Relaxed structures from a DFT study of these cases:
- the etch step (*Ge)2SiF2 + F(g) → (*Ge)SiF3 + *Ge• (F• breaking the Si-Ge back bond, from the Si side; once the site has reacted with 1 F2) on Si0.5Ge0.5(100)-(2×1), with one F on each dimer atom
- the etch step F(g) → F (on the site's own Si), with the surface's Ge-Si (the named bond) parted (the first reaction of F• near the Si-Ge back bond of (*Ge)2SiF2; once the site has reacted with 1 F2) on Si0.5Ge0.5(100)-(2×1), with one F on each dimer atom

They can include metastable forms and reference structures, such as a clean host or a free molecule. Learned potentials proposed many of the starting structures, and made any amorphous part.

A slab (F11Ge28H16Si28), relaxed in r2SCAN+rVV10 with the first 32 atoms held:
83
Lattice="11.0667 0 0 0 11.0667 0 0 0 25" pbc="T T F"
H 3.598 0.842 6.015
H 9.121 0.841 6.005
H 4.704 1.916 6.021
H 10.257 1.954 6.036
H 0.807 3.582 6.037
H 6.372 3.599 6.016
H 1.93 4.685 6.029
H 7.483 4.721 6.046
H 9.133 6.326 6.044
H 3.584 6.371 6
H 4.724 7.489 6.036
H 10.237 7.505 6.044
H 0.831 9.102 6.049
H 6.342 9.119 6.042
H 1.928 10.234 6.016
H 7.467 10.225 6.018
Ge 2.767 0 6.959
Ge 8.3 0 6.959
Si 0 2.767 6.959
Ge 5.533 2.767 6.959
Ge 2.767 5.533 6.959
Si 8.3 5.533 6.959
Si 0 8.3 6.959
Si 5.533 8.3 6.959
Si 1.383 1.383 8.343
Ge 6.917 1.383 8.343
Si 4.15 4.15 8.343
Ge 9.683 4.15 8.343
Si 1.383 6.917 8.343
Si 6.917 6.917 8.343
Ge 4.15 9.683 8.343
Ge 9.683 9.683 8.343
Si 2.736 2.794 9.665
Si 0.057 5.512 9.701
Ge 5.551 5.527 9.714
Ge 2.739 8.285 9.741
Si 8.258 8.307 9.687
Si 5.552 11.053 9.729
Ge 0.007 0.021 9.758
Ge 8.312 2.755 9.788
Ge 4.12 1.405 11.029
Ge 9.674 6.909 10.991
Si 1.387 4.113 11.109
Si 6.919 4.179 11.122
Si 1.384 9.677 11.109
Si 9.707 1.392 11.175
Ge 4.17 6.917 11.177
Ge 6.902 9.657 11.176
Si 8.319 5.568 12.396
Ge 11.05 8.27 12.445
Si 2.769 11.047 12.393
Si 0.039 2.729 12.502
Ge 5.485 2.838 12.454
Ge 8.331 0.031 12.589
Ge 2.791 5.459 12.552
Si 5.512 8.288 12.623
Si 1.445 1.322 13.811
Ge 9.676 4.172 13.784
Si 6.944 6.821 13.843
Si 9.816 9.713 13.907
Si 4.112 9.767 13.86
Ge 6.804 1.427 13.969
Ge 1.38 6.918 13.974
Ge 4.031 4.385 14.457
Ge 7.838 3.295 15.12
Ge 8.184 8.444 15.106
Ge 2.27 8.887 15.121
Si 0.533 10.652 15.113
Si 4.987 0.45 15.156
Ge 3.239 2.171 15.175
Si 0.035 5.401 15.214
Si 6.182 5.093 15.258
F 6.918 9.666 15.305
F 3.247 5.613 15.56
F 0.906 4.285 15.927
F 10.262 6.163 16.317
F 0.129 0.011 16.59
F 5.243 0.132 16.689
F 8.405 2.884 16.713
F 2.687 2.217 16.826
F 6.057 5.591 16.763
F 8.492 8.092 16.757
F 2.719 8.558 16.765

A slab (F11Ge28H16Si28), relaxed in r2SCAN+rVV10 with the first 32 atoms held:
83
Lattice="11.0667 0 0 0 11.0667 0 0 0 25" pbc="T T F"
H 3.598 0.842 6.015
H 9.121 0.841 6.005
H 4.704 1.916 6.021
H 10.257 1.954 6.036
H 0.807 3.582 6.037
H 6.372 3.599 6.016
H 1.93 4.685 6.029
H 7.483 4.721 6.046
H 9.133 6.326 6.044
H 3.584 6.371 6
H 4.724 7.489 6.036
H 10.237 7.505 6.044
H 0.831 9.102 6.049
H 6.342 9.119 6.042
H 1.928 10.234 6.016
H 7.467 10.225 6.018
Ge 2.767 0 6.959
Ge 8.3 0 6.959
Si 0 2.767 6.959
Ge 5.533 2.767 6.959
Ge 2.767 5.533 6.959
Si 8.3 5.533 6.959
Si 0 8.3 6.959
Si 5.533 8.3 6.959
Si 1.383 1.383 8.343
Ge 6.917 1.383 8.343
Si 4.15 4.15 8.343
Ge 9.683 4.15 8.343
Si 1.383 6.917 8.343
Si 6.917 6.917 8.343
Ge 4.15 9.683 8.343
Ge 9.683 9.683 8.343
Si 2.732 2.803 9.672
Si 0.055 5.513 9.707
Ge 5.539 5.528 9.717
Ge 2.731 8.289 9.742
Si 8.26 8.31 9.681
Si 5.545 11.056 9.719
Ge 0.011 0.019 9.785
Ge 8.327 2.753 9.781
Ge 4.115 1.386 11.006
Ge 9.641 6.887 10.983
Si 1.383 4.126 11.12
Si 6.93 4.16 11.076
Si 1.379 9.652 11.141
Si 9.726 1.426 11.195
Ge 4.153 6.929 11.169
Ge 6.917 9.679 11.152
Ge 5.547 2.773 12.408
Si 8.297 5.532 12.385
Si 2.768 11.057 12.401
Ge 10.979 8.253 12.476
Ge 8.351 0.045 12.592
Si 0.023 2.801 12.561
Ge 2.761 5.498 12.578
Si 5.516 8.311 12.577
Si 1.433 1.341 13.819
Si 6.905 6.828 13.778
Si 4.166 9.796 13.841
Ge 9.748 4.341 13.867
Si 9.783 9.724 13.919
Ge 6.889 1.448 13.966
Ge 4.233 4.122 13.969
Ge 1.304 6.884 13.969
Ge 2.283 8.918 15.034
Ge 3.292 2.179 15.099
Ge 7.856 3.416 15.125
Ge 8.247 8.315 15.068
Si 0.526 10.655 15.096
Si 5.048 0.469 15.157
Si 6.06 5.113 15.151
F 7.077 9.408 15.782
F 0.724 4.177 15.954
Si 1.175 5.691 16.03
F 2.706 5.624 16.409
F 8.959 7.49 16.412
F 5.716 5.59 16.628
F 0.169 11.047 16.596
F 5.288 0.141 16.69
F 2.656 8.501 16.688
F 2.859 2.505 16.754
F 8.246 2.949 16.755
F 0.369 6.404 17.16

A slab (F11Ge28H16Si28), relaxed in r2SCAN+rVV10 with the first 32 atoms held:
83
Lattice="11.0667 0 0 0 11.0667 0 0 0 25" pbc="T T F"
H 3.598 0.842 6.015
H 9.121 0.841 6.005
H 4.704 1.916 6.021
H 10.257 1.954 6.036
H 0.807 3.582 6.037
H 6.372 3.599 6.016
H 1.93 4.685 6.029
H 7.483 4.721 6.046
H 9.133 6.326 6.044
H 3.584 6.371 6
H 4.724 7.489 6.036
H 10.237 7.505 6.044
H 0.831 9.102 6.049
H 6.342 9.119 6.042
H 1.928 10.234 6.016
H 7.467 10.225 6.018
Ge 2.767 0 6.959
Ge 8.3 0 6.959
Si 0 2.767 6.959
Ge 5.533 2.767 6.959
Ge 2.767 5.533 6.959
Si 8.3 5.533 6.959
Si 0 8.3 6.959
Si 5.533 8.3 6.959
Si 1.383 1.383 8.343
Ge 6.917 1.383 8.343
Si 4.15 4.15 8.343
Ge 9.683 4.15 8.343
Si 1.383 6.917 8.343
Si 6.917 6.917 8.343
Ge 4.15 9.683 8.343
Ge 9.683 9.683 8.343
Si 2.733 2.802 9.672
Si 0.055 5.513 9.707
Ge 5.539 5.528 9.717
Ge 2.731 8.289 9.742
Si 8.26 8.31 9.681
Si 5.545 11.056 9.719
Ge 0.012 0.019 9.785
Ge 8.327 2.753 9.781
Ge 4.115 1.386 11.007
Ge 9.641 6.887 10.982
Si 1.384 4.126 11.12
Si 6.93 4.159 11.076
Si 1.379 9.652 11.141
Si 9.726 1.426 11.194
Ge 4.154 6.929 11.169
Ge 6.917 9.679 11.153
Ge 5.547 2.773 12.41
Si 8.296 5.534 12.385
Si 2.768 11.056 12.402
Ge 10.978 8.253 12.474
Ge 8.351 0.045 12.592
Si 0.024 2.8 12.561
Ge 2.762 5.497 12.578
Si 5.515 8.311 12.577
Si 1.433 1.34 13.821
Si 6.904 6.828 13.778
Si 4.165 9.794 13.843
Ge 9.744 4.338 13.866
Si 9.782 9.723 13.919
Ge 6.89 1.447 13.966
Ge 4.232 4.121 13.971
Ge 1.304 6.885 13.966
Ge 2.28 8.918 15.038
Ge 3.293 2.177 15.101
Ge 7.853 3.416 15.128
Ge 8.246 8.316 15.069
Si 0.524 10.656 15.097
Si 5.049 0.468 15.158
Si 6.058 5.114 15.153
F 7.076 9.408 15.784
F 0.764 4.143 15.9
Si 1.173 5.667 16.012
F 2.699 5.631 16.414
F 8.959 7.492 16.413
F 5.715 5.593 16.629
F 0.166 11.046 16.597
F 5.288 0.14 16.691
F 2.646 8.502 16.693
F 2.868 2.497 16.759
F 8.244 2.95 16.757
F 0.333 6.335 17.144

A slab (F11Ge28H16Si28, net moment 1 μB), relaxed in r2SCAN+rVV10 with the first 32 atoms held:
83
Lattice="11.0667 0 0 0 11.0667 0 0 0 25" pbc="T T F"
H 3.598 0.842 6.015
H 9.121 0.841 6.006
H 4.704 1.916 6.021
H 10.257 1.954 6.036
H 0.807 3.582 6.037
H 6.372 3.599 6.017
H 1.93 4.685 6.029
H 7.483 4.721 6.046
H 9.133 6.326 6.044
H 3.584 6.371 6
H 4.724 7.488 6.036
H 10.237 7.505 6.044
H 0.831 9.102 6.049
H 6.342 9.119 6.042
H 1.928 10.234 6.017
H 7.467 10.225 6.018
Ge 2.767 0 6.959
Ge 8.3 0 6.959
Si 0 2.767 6.959
Ge 5.533 2.767 6.959
Ge 2.767 5.533 6.959
Si 8.3 5.533 6.959
Si 0 8.3 6.959
Si 5.533 8.3 6.959
Si 1.383 1.383 8.343
Ge 6.917 1.383 8.343
Si 4.15 4.15 8.343
Ge 9.683 4.15 8.343
Si 1.383 6.917 8.343
Si 6.917 6.917 8.343
Ge 4.15 9.683 8.343
Ge 9.683 9.683 8.343
Si 2.729 2.811 9.671
Si 0.053 5.516 9.707
Ge 5.538 5.527 9.718
Ge 2.732 8.286 9.741
Si 8.264 8.309 9.682
Si 5.546 11.056 9.715
Ge 0.013 0.012 9.778
Ge 8.328 2.75 9.782
Ge 4.117 1.394 10.994
Ge 9.654 6.9 10.99
Si 1.386 4.139 11.125
Si 6.93 4.159 11.077
Si 1.378 9.648 11.135
Ge 6.921 9.68 11.148
Si 9.725 1.408 11.189
Ge 4.144 6.919 11.177
Ge 5.541 2.775 12.407
Si 8.286 5.553 12.373
Si 2.767 11.064 12.374
Si 0.041 2.771 12.531
Ge 10.998 8.255 12.489
Ge 8.349 0.037 12.599
Ge 2.747 5.507 12.606
Si 5.514 8.316 12.56
Si 1.437 1.323 13.811
Ge 9.688 4.251 13.799
Si 6.89 6.84 13.778
Si 4.165 9.811 13.804
Si 9.785 9.72 13.928
Ge 6.885 1.449 13.967
Ge 4.225 4.117 13.973
Ge 1.322 6.92 14.013
Ge 2.325 8.927 15.026
Si 5.051 0.461 15.131
Ge 3.283 2.173 15.099
Ge 7.832 3.396 15.131
Si 6.054 5.112 15.143
Ge 8.382 8.171 15.07
Si 0.542 10.641 15.1
F 9.389 7.009 15.913
Si 1.075 5.855 16.132
F 0.244 4.517 16.226
F 7.483 8.978 16.313
F 2.583 5.441 16.374
F 5.353 0.041 16.633
F 5.719 5.583 16.624
F 0.193 11.047 16.599
F 2.778 2.498 16.734
F 2.82 8.534 16.654
F 8.259 2.967 16.761
F 0.63 6.808 17.287

A slab (F11Ge28H16Si28), relaxed in r2SCAN+rVV10 with the first 32 atoms held:
83
Lattice="11.0667 0 0 0 11.0667 0 0 0 25" pbc="T T F"
H 3.598 0.842 6.015
H 9.121 0.841 6.005
H 4.704 1.916 6.021
H 10.257 1.954 6.036
H 0.807 3.582 6.037
H 6.372 3.599 6.016
H 1.93 4.685 6.029
H 7.483 4.721 6.046
H 9.133 6.326 6.044
H 3.584 6.371 6
H 4.724 7.489 6.036
H 10.237 7.505 6.044
H 0.831 9.102 6.049
H 6.342 9.119 6.042
H 1.928 10.234 6.016
H 7.467 10.225 6.018
Ge 2.767 0 6.959
Ge 8.3 0 6.959
Si 0 2.767 6.959
Ge 5.533 2.767 6.959
Ge 2.767 5.533 6.959
Si 8.3 5.533 6.959
Si 0 8.3 6.959
Si 5.533 8.3 6.959
Si 1.383 1.383 8.343
Ge 6.917 1.383 8.343
Si 4.15 4.15 8.343
Ge 9.683 4.15 8.343
Si 1.383 6.917 8.343
Si 6.917 6.917 8.343
Ge 4.15 9.683 8.343
Ge 9.683 9.683 8.343
Si 2.727 2.801 9.674
Si 0.05 5.511 9.708
Ge 5.562 5.517 9.745
Ge 2.739 8.283 9.737
Si 8.253 8.301 9.682
Si 5.54 11.052 9.72
Ge 0.001 0.039 9.755
Ge 8.322 2.762 9.785
Ge 4.119 1.392 11.007
Ge 9.68 6.927 10.989
Si 1.372 4.119 11.122
Si 6.985 4.179 11.144
Si 1.397 9.705 11.071
Si 9.702 1.403 11.177
Ge 4.132 6.903 11.183
Ge 6.895 9.658 11.151
Ge 5.535 2.782 12.416
Ge 11.06 8.313 12.404
Si 2.77 11.047 12.393
Si 0.027 2.733 12.535
Si 8.363 5.603 12.461
Ge 8.327 0.021 12.577
Ge 2.679 5.516 12.611
Si 5.494 8.286 12.587
Si 1.417 1.286 13.829
Si 6.895 6.837 13.832
Si 4.077 9.711 13.846
Ge 6.798 1.347 13.947
Ge 9.718 4.195 13.893
Si 9.793 9.711 13.858
Ge 4.165 4.109 13.956
Ge 1.154 6.87 13.973
Ge 3.268 2.145 15.098
Ge 7.706 3.304 15.082
Si 5.998 5.082 15.128
Ge 8.262 8.352 15.068
Ge 2.185 8.811 15.083
Si 0.492 10.609 15.114
Si 4.968 0.385 15.155
F 7.115 9.492 15.747
F 1.452 4.647 15.793
Si 10.968 4.342 15.92
F 10.928 2.823 16.349
F 8.982 7.593 16.444
F 5.685 5.522 16.624
F 0.098 11.006 16.603
F 5.232 0.086 16.689
F 8.157 3.024 16.743
F 2.717 8.487 16.71
F 2.842 2.443 16.76
F 10.374 5.246 17.043

A slab (F11Ge28H16Si28), relaxed in r2SCAN+rVV10 with the first 32 atoms held:
83
Lattice="11.0667 0 0 0 11.0667 0 0 0 25" pbc="T T F"
H 3.598 0.842 6.015
H 9.121 0.841 6.005
H 4.704 1.916 6.021
H 10.257 1.954 6.036
H 0.807 3.582 6.037
H 6.372 3.599 6.016
H 1.93 4.685 6.029
H 7.483 4.721 6.046
H 9.133 6.326 6.044
H 3.584 6.371 6
H 4.724 7.489 6.036
H 10.237 7.505 6.044
H 0.831 9.102 6.049
H 6.342 9.119 6.042
H 1.928 10.234 6.016
H 7.467 10.225 6.018
Ge 2.767 0 6.959
Ge 8.3 0 6.959
Si 0 2.767 6.959
Ge 5.533 2.767 6.959
Ge 2.767 5.533 6.959
Si 8.3 5.533 6.959
Si 0 8.3 6.959
Si 5.533 8.3 6.959
Si 1.383 1.383 8.343
Ge 6.917 1.383 8.343
Si 4.15 4.15 8.343
Ge 9.683 4.15 8.343
Si 1.383 6.917 8.343
Si 6.917 6.917 8.343
Ge 4.15 9.683 8.343
Ge 9.683 9.683 8.343
Si 2.732 2.803 9.672
Si 0.055 5.513 9.707
Ge 5.539 5.529 9.717
Ge 2.73 8.289 9.742
Si 8.26 8.31 9.681
Si 5.545 11.056 9.719
Ge 0.011 0.019 9.785
Ge 8.327 2.753 9.781
Ge 4.115 1.387 11.005
Ge 9.642 6.887 10.983
Si 1.384 4.126 11.12
Si 6.93 4.16 11.076
Si 1.379 9.651 11.142
Si 9.726 1.426 11.195
Ge 4.152 6.929 11.17
Ge 6.918 9.679 11.152
Ge 5.547 2.773 12.408
Si 8.298 5.532 12.385
Si 2.769 11.058 12.4
Ge 10.979 8.253 12.476
Ge 8.351 0.045 12.592
Si 0.023 2.8 12.56
Ge 2.76 5.498 12.58
Si 5.516 8.312 12.576
Si 1.432 1.34 13.819
Si 6.904 6.828 13.777
Si 4.167 9.796 13.839
Ge 9.749 4.341 13.867
Si 9.782 9.724 13.919
Ge 6.889 1.448 13.966
Ge 4.233 4.122 13.969
Ge 1.302 6.883 13.971
Ge 2.284 8.917 15.033
Ge 3.291 2.18 15.099
Ge 7.857 3.416 15.124
Ge 8.25 8.311 15.068
Si 0.526 10.655 15.096
Si 5.048 0.47 15.157
Si 6.06 5.113 15.151
F 7.086 9.398 15.8
F 0.702 4.195 15.983
Si 1.176 5.702 16.04
F 2.711 5.618 16.403
F 8.974 7.473 16.398
F 5.717 5.59 16.628
F 0.17 11.047 16.597
F 5.289 0.139 16.689
F 2.662 8.5 16.685
F 2.853 2.508 16.752
F 8.245 2.949 16.755
F 0.393 6.437 17.172
